Relaxed structures: In0.625Ga0.375As/In0.25Al0.75As on InP(001)

Each layer is strained to the substrate's lattice, and an alloy is one quasirandom cell.

A superlattice of the two layers (Al17As48Ga7In24), relaxed in r2SCAN:
96
Lattice="8.3226 0 0 0 8.3226 0 0 0 34.8253" pbc="T T T"
In 4.188 0.002 0.786
In 8.298 0.002 0.777
Ga 4.199 4.159 0.779
In 8.306 4.16 0.78
As 2.198 4.159 2.202
As 6.141 4.16 2.246
As 2.079 0.002 2.321
As 6.246 0.001 2.365
In 2.126 2.12 3.846
In 2.126 6.203 3.843
In 6.206 6.203 3.849
In 6.207 2.12 3.851
As 8.316 2.19 5.36
As 8.316 6.133 5.358
As 4.178 2.079 5.476
As 4.177 6.244 5.475
Ga 4.198 0 6.824
In 8.284 0 6.8
Ga 4.188 4.162 6.809
Ga 8.285 4.162 6.795
As 2.073 4.161 8.067
As 2.182 0 8.173
As 6.236 4.161 8.231
As 6.138 0 8.338
In 2.112 2.117 9.661
Ga 6.203 2.115 9.66
In 2.112 6.206 9.661
Ga 6.203 6.208 9.66
As 8.223 2.078 11.048
As 8.223 6.245 11.047
As 4.256 2.183 11.159
As 4.256 6.14 11.159
In 4.195 0 12.619
In 8.286 0 12.618
Ga 4.206 4.162 12.601
In 8.296 4.162 12.608
As 2.199 4.162 14.02
As 2.081 0 14.149
As 6.137 4.161 14.08
As 6.24 0 14.21
In 2.129 2.123 15.669
In 6.202 2.124 15.688
In 2.13 6.2 15.67
In 6.202 6.198 15.687
As 8.321 2.204 17.183
As 8.32 6.117 17.186
As 4.171 2.085 17.32
As 4.173 6.238 17.325
Al 4.195 0.002 18.645
In 8.283 0.001 18.596
Al 8.291 4.159 18.638
Al 4.19 4.16 18.656
As 2.074 4.159 19.911
As 2.166 0.004 19.98
As 6.153 0.01 20.141
As 6.244 4.153 20.072
In 2.09 2.099 21.501
Al 6.229 2.094 21.494
In 2.091 6.225 21.492
Al 6.23 6.23 21.453
As 4.281 6.234 22.933
As 8.204 6.243 22.913
As 4.261 2.087 22.971
As 8.221 2.08 22.951
Al 4.206 4.178 24.273
Al 8.271 4.178 24.27
Al 4.209 8.305 24.279
Al 8.274 8.306 24.274
As 2.086 4.26 25.532
As 2.079 8.225 25.554
As 6.229 4.162 25.67
As 6.243 8.322 25.692
In 2.1 2.091 27.014
Al 6.229 2.093 27.019
Al 2.095 6.23 27.005
Al 6.23 6.23 27.018
As 8.313 6.153 28.329
As 8.214 2.168 28.422
As 4.175 6.245 28.4
As 4.275 2.076 28.492
Al 4.209 4.18 29.787
Al 8.27 4.183 29.796
Al 4.212 8.302 29.804
In 8.261 8.298 29.841
As 2.081 4.164 31.021
As 6.235 4.183 31.238
As 2.194 8.321 31.153
As 6.111 8.306 31.37
In 2.118 2.124 32.639
Al 6.206 2.119 32.649
In 2.12 6.2 32.646
Al 6.205 6.207 32.679
As 8.229 2.083 34.027
As 8.235 6.241 34.039
As 4.259 2.19 34.146
As 4.254 6.134 34.16
